Relaxed structures: P-42m AgIn5Se8(001) on P-4m2 InGaAs2(001) [zincblende (100)]

2 cells of AgIn5Se8(001) on 4 of InGaAs2(001), with [100] along [110]; the film is strained by +0.5% and +0.5% in the plane and −0.4% along its normal. The learned potential PET-MAD placed the film on the substrate, for up to three pairs of terminations. DFT then relaxed up to 6 Å on each side of the interface, with the rest of the substrate held and the rest of the film rigid, and the same atoms of each slab alone.

The interface (4 Ag, 32 As, 16 Ga, 36 In and 32 Se atoms), relaxed in r2SCAN+rVV10:
120
Lattice="4.1287 4.1287 0 -8.2574 8.2574 0 0 0 60.48" pbc="T T F"
In 0 0.005 7.871
In -4.129 4.133 7.871
As 0.001 2.473 8.12
As 0.002 5.793 8.122
As -4.128 6.602 8.12
As -4.127 9.921 8.122
Ga -2.065 2.064 9.571
Ga 2.063 2.063 9.571
Ga -2.065 6.191 9.571
Ga -2.065 10.321 9.571
As -2.076 4.127 10.969
As 2.077 4.128 10.967
As -6.205 8.255 10.969
As -2.051 8.256 10.967
In 0 0 12.566
In -4.129 4.129 12.566
In 0 4.129 12.566
In -4.129 8.257 12.566
As 0 2.064 14.168
As -4.129 6.193 14.168
As 0 6.193 14.168
As -4.129 10.322 14.168
Ga -2.064 2.064 15.53
Ga 2.064 2.064 15.53
Ga -6.193 6.193 15.53
Ga -2.064 6.193 15.53
As -2.064 4.129 16.893
As 2.064 4.129 16.893
As -6.193 8.257 16.893
As -2.064 8.257 16.893
In 0 0 18.495
In -4.129 4.129 18.495
In 0 4.129 18.495
In -4.129 8.257 18.495
As 0 2.064 20.097
As -4.129 6.193 20.097
As 0 6.193 20.097
As -4.129 10.322 20.097
Ga -2.064 2.064 21.459
Ga 2.064 2.064 21.459
Ga -6.193 6.193 21.459
Ga -2.064 6.193 21.459
As -2.064 4.129 22.822
As 2.064 4.129 22.822
As -6.193 8.257 22.822
As -2.064 8.257 22.822
In 0 0 24.424
In -4.129 4.129 24.424
In 0 4.129 24.424
In -4.129 8.257 24.424
As 0.014 2.072 26.01
As -4.15 6.2 26.019
As 0.017 6.187 26.019
As -4.149 10.315 26.01
Ga 2.061 2.067 27.428
Ga 2.09 6.108 27.394
Ga -2.067 6.196 27.353
Ga -6.224 6.283 27.393
As -2.188 4.109 28.698
As -1.948 8.283 28.698
As -6.612 8.284 28.85
As 2.476 4.107 28.85
In 0.111 4.025 29.774
In -4.247 8.375 29.772
Ag -4.132 4.145 30.292
Se 0.001 1.86 31.597
Se -4.14 10.54 31.598
Se -0.001 6.079 31.771
Se -4.139 6.329 31.778
In 2.059 2.069 33.141
In -1.985 2.051 33.216
In -2.157 10.345 33.22
In -2.069 6.198 33.302
Se -2.266 4.092 34.884
Se 2.233 4.094 34.858
Se -6.376 8.304 34.86
Se -1.876 8.304 34.886
In -0.007 4.133 36.224
In -4.136 8.262 36.224
Se -0.009 1.867 37.521
Se -4.138 5.995 37.521
Se -0.001 6.398 37.522
Se -4.13 10.527 37.522
In 2.058 2.067 39.193
In -2.071 6.196 39.193
In 2.057 6.198 39.199
In -2.072 10.326 39.199
Se -1.862 4.133 40.703
Se 1.863 4.131 40.703
Se -5.991 8.262 40.703
Se -2.265 8.259 40.703
Ag 0 0.007 42.069
Ag -4.128 4.136 42.069
Se -0.004 2.279 43.418
Se -0.011 5.994 43.418
Se -4.133 6.408 43.418
Se -4.14 10.123 43.418
In 2.057 2.067 44.93
In -2.072 6.195 44.93
In 2.057 6.194 44.921
In -2.071 10.323 44.921
Se -2.263 4.127 46.601
Se 2.248 4.135 46.6
Se -6.392 8.256 46.601
Se -1.88 8.264 46.6
In -0.007 4.133 47.907
In -4.136 8.262 47.907
Se -0.042 1.872 49.228
Se -4.097 6.012 49.202
Se -0.047 6.379 49.207
Se -4.105 10.523 49.227
In 2.057 2.065 50.853
In -2.137 2.16 50.895
In -2.01 10.228 50.889
In -2.075 6.19 50.953
Se 1.674 4.135 52.383
Se -5.817 8.248 52.383
Se -2.065 8.25 52.442
Se -2.08 4.135 52.45
Ag 4.121 4.125 52.582

The strained slab of P-42m AgIn5Se8(001) alone (4 Ag, 20 In and 32 Se atoms), relaxed in r2SCAN+rVV10:
56
Lattice="4.1287 4.1287 0 -8.2574 8.2574 0 0 0 34.56" pbc="T T F"
Ag -0.007 8.256 6.759
Se -0.001 2.056 6.898
Se -4.145 10.338 6.895
Se 0.001 5.81 6.963
Se -4.141 6.575 6.961
In 2.056 2.068 8.391
In -2.167 10.389 8.449
In -1.977 2.001 8.455
In -2.07 6.197 8.495
Se -2.27 4.098 10.116
Se 2.237 4.09 10.142
Se -6.383 8.3 10.139
Se -1.88 8.297 10.115
In -0.01 4.131 11.443
In -4.139 8.26 11.443
Se -0.012 1.865 12.74
Se -4.141 5.994 12.74
Se -0.004 6.396 12.741
Se -4.133 10.525 12.741
In 2.055 2.066 14.412
In -2.074 6.194 14.412
In 2.054 6.196 14.418
In -2.075 10.324 14.418
Se -1.865 4.132 15.922
Se 1.861 4.129 15.922
Se -5.994 8.26 15.922
Se -2.268 8.257 15.922
Ag -0.002 0.005 17.288
Ag -4.131 4.134 17.288
Se -0.007 2.277 18.637
Se -0.014 5.992 18.637
Se -4.136 6.406 18.637
Se -4.143 10.121 18.637
In 2.054 2.065 20.149
In -2.075 6.194 20.149
In 2.055 6.192 20.14
In -2.074 10.321 20.14
Se -2.266 4.126 21.82
Se 2.246 4.133 21.819
Se -6.395 8.254 21.82
Se -1.883 8.262 21.819
In -0.01 4.131 23.126
In -4.139 8.26 23.126
Se -0.045 1.87 24.447
Se -4.1 6.01 24.421
Se -0.049 6.378 24.426
Se -4.108 10.521 24.446
In 2.054 2.063 26.072
In -2.14 2.158 26.114
In -2.013 10.226 26.109
In -2.077 6.188 26.172
Se 1.671 4.133 27.602
Se -5.82 8.247 27.602
Se -2.083 4.133 27.669
Se -2.068 8.248 27.661
Ag 4.118 4.123 27.801

The interface (4 Ag, 32 As, 16 Ga, 36 In and 32 Se atoms), relaxed in r2SCAN+rVV10:
120
Lattice="4.1287 4.1287 0 -8.2574 8.2574 0 0 0 60.48" pbc="T T F"
Ga -2.064 6.188 7.934
Ga -6.193 10.317 7.934
As -2.066 3.893 7.966
As 2.06 4.356 7.965
As -6.194 8.022 7.966
As -2.068 8.484 7.965
In -0.003 4.122 9.657
In 4.126 4.124 9.654
In -4.131 8.251 9.657
In -0.003 8.253 9.654
As -0.003 2.058 11.274
As -4.132 6.186 11.274
As 0.005 6.189 11.275
As -4.124 10.318 11.275
Ga -2.064 2.064 12.628
Ga 2.064 2.064 12.628
Ga -6.193 6.193 12.628
Ga -2.064 6.193 12.628
As -2.064 4.129 13.991
As 2.064 4.129 13.991
As -6.193 8.257 13.991
As -2.064 8.257 13.991
In 0 0 15.592
In -4.129 4.129 15.592
In 0 4.129 15.592
In -4.129 8.257 15.592
As 0 2.064 17.194
As -4.129 6.193 17.194
As 0 6.193 17.194
As -4.129 10.322 17.194
Ga -2.064 2.064 18.557
Ga 2.064 2.064 18.557
Ga -6.193 6.193 18.557
Ga -2.064 6.193 18.557
As -2.064 4.129 19.92
As 2.064 4.129 19.92
As -6.193 8.257 19.92
As -2.064 8.257 19.92
In 0 0 21.521
In -4.129 4.129 21.521
In 0 4.129 21.521
In -4.129 8.257 21.521
As 0 2.064 23.123
As -4.129 6.193 23.123
As 0 6.193 23.123
As -4.129 10.322 23.123
Ga -2.064 2.064 24.486
Ga 2.064 2.064 24.486
Ga -6.193 6.193 24.486
Ga -2.064 6.193 24.486
As -2.047 4.132 25.838
As 2.077 4.123 25.84
As -6.208 8.263 25.84
As -2.084 8.255 25.838
In -0.001 8.258 27.405
In -0.002 0.002 27.483
In 0.015 4.023 27.451
In -4.146 8.364 27.451
As -4.121 6.221 28.979
As -0.013 6.167 28.979
As 0.292 2.037 29.161
As -4.426 10.352 29.159
Ga 2.17 6.057 29.867
Ga -6.304 6.335 29.865
Ag -2.067 6.2 30.444
Se 2.064 3.985 31.551
Se -6.198 8.408 31.551
Se -2.067 3.901 31.742
Se -2.068 8.494 31.744
In 4.127 4.128 33.092
In 0.076 4.116 33.169
In -4.211 8.268 33.169
In -0.003 8.257 33.253
Se 0.184 2.025 34.816
Se -3.921 6.233 34.848
Se -0.216 6.152 34.847
Se -4.321 10.361 34.816
In 2.06 6.193 36.153
In -2.069 10.321 36.153
Se 2.058 3.926 37.45
Se -2.071 8.055 37.45
Se -2.063 4.329 37.45
Se -6.192 8.457 37.45
In -0.005 4.128 39.127
In 4.125 4.127 39.121
In -4.133 8.257 39.127
In -0.004 8.255 39.121
Se -0.198 2.061 40.631
Se -4.327 6.19 40.631
Se 0.205 6.193 40.631
Se -3.924 10.322 40.631
Ag 2.068 2.066 41.997
Ag -2.061 6.195 41.997
Se -2.073 3.925 43.346
Se 2.063 4.338 43.346
Se -6.202 8.053 43.346
Se -2.066 8.467 43.346
In -0.004 4.125 44.85
In -4.133 8.254 44.85
In 4.124 4.126 44.859
In -0.005 8.255 44.859
Se 0.187 2.066 46.528
Se -3.942 6.194 46.528
Se -0.196 6.187 46.529
Se -4.325 10.316 46.529
In 2.06 6.193 47.835
In -2.069 10.321 47.835
Se -2.108 4.31 49.135
Se -2.03 8.071 49.13
Se 2.025 3.931 49.156
Se -6.167 8.454 49.155
In 4.124 4.124 50.781
In -0.07 4.219 50.824
In -4.072 8.159 50.818
In -0.007 8.249 50.881
Se -0.388 2.065 52.312
Se -3.75 10.308 52.311
Se -4.126 6.181 52.371
Se -0.013 6.194 52.378
Ag -6.198 10.313 52.51
